Relaxed point defects in YMoN3 (Pna21)

Each is one defect in a periodic cell, named by the atoms that it adds and removes. Nearby atoms may have rearranged, and its site needn't be the most stable one. Unless it was free, the lattice is the bulk crystal's, which may come from another functional.

One N vacancy (Mo16N47Y16), relaxed in r2SCAN:
79
Lattice="0 -10.8284 0 5.7493 -5.4142 -7.8254 0 10.8284 15.6508" pbc="T T T"
N 5.599 -8.561 -5.88
N 5.616 -14.051 -5.849
N 4.724 -11.939 -4.337
N 4.683 -6.466 -4.284
Mo 5.491 -8.046 -3.742
Mo 5.447 -2.709 -3.734
N 4.057 -9.179 -3.536
N 4.008 -3.79 -3.473
N 3.055 -11.338 -1.963
Y 5.4 -10.809 -2.007
Y 2.48 -8.218 -1.952
Y 5.363 -5.377 -1.964
N 3.016 -5.941 -1.947
Y 2.469 -2.762 -1.945
N 1.056 -9.748 -0.376
N 3.943 -9.157 -0.358
N 1.042 -4.332 -0.365
N 3.943 -3.752 -0.352
Mo 0.26 -8.167 0.201
Mo 3.118 -5.359 0.181
Mo 0.244 -2.74 0.17
Mo 3.139 0.075 0.18
N 1.714 -7.069 0.421
N 4.579 -6.458 0.381
N 1.712 -1.637 0.381
N 4.581 -1.051 0.386
N 5.625 -8.625 1.94
Y 3.342 -8.065 1.909
Y 0.355 -5.369 1.921
Y 3.281 -2.674 1.926
Y 0.399 -0.064 1.924
N 2.745 0.523 1.94
N 2.707 -4.966 1.958
N 5.625 -3.216 1.958
N 4.666 -6.49 3.497
N 1.835 -1.607 3.532
N 4.686 -1.05 3.535
Mo 2.783 -5.214 4.111
Mo 5.585 -2.548 4.07
Mo 2.639 -0.025 4.064
Mo 5.521 2.826 4.085
N 1.134 -4.415 4.227
N 4.057 -3.769 4.247
N 1.197 1.141 4.253
N 4.063 1.677 4.281
N 3.008 -5.997 5.756
N 0.174 -2.213 5.848
N 3.012 -0.443 5.848
N 0.213 3.21 5.805
Y 5.355 -5.321 5.888
Y 2.507 -2.671 5.879
Y 5.341 0.094 5.87
Y 2.519 2.581 5.95
N 3.892 -3.805 7.42
N 1.051 -4.377 7.45
N 1.053 1.045 7.457
N 3.938 1.626 7.495
Mo 0.249 -2.81 7.987
Mo 3.114 0.049 8.027
Mo 0.217 2.604 8.013
Mo 3.085 5.463 8.016
N 1.708 -1.666 8.189
N 4.569 -1.08 8.207
N 1.685 3.753 8.204
N 4.56 4.357 8.186
Y 0.401 5.351 9.747
Y 3.258 -2.657 9.751
Y 0.408 -0.079 9.764
N 2.74 0.482 9.792
Y 3.253 2.757 9.762
N 2.736 5.901 9.777
N 1.805 -1.67 11.363
N 1.767 3.729 11.375
Mo 2.633 -0.092 11.925
Mo 2.615 5.318 11.948
N 1.192 1.017 12.147
N 1.184 6.437 12.136
N 0.133 3.214 13.706
N 0.137 8.648 13.69
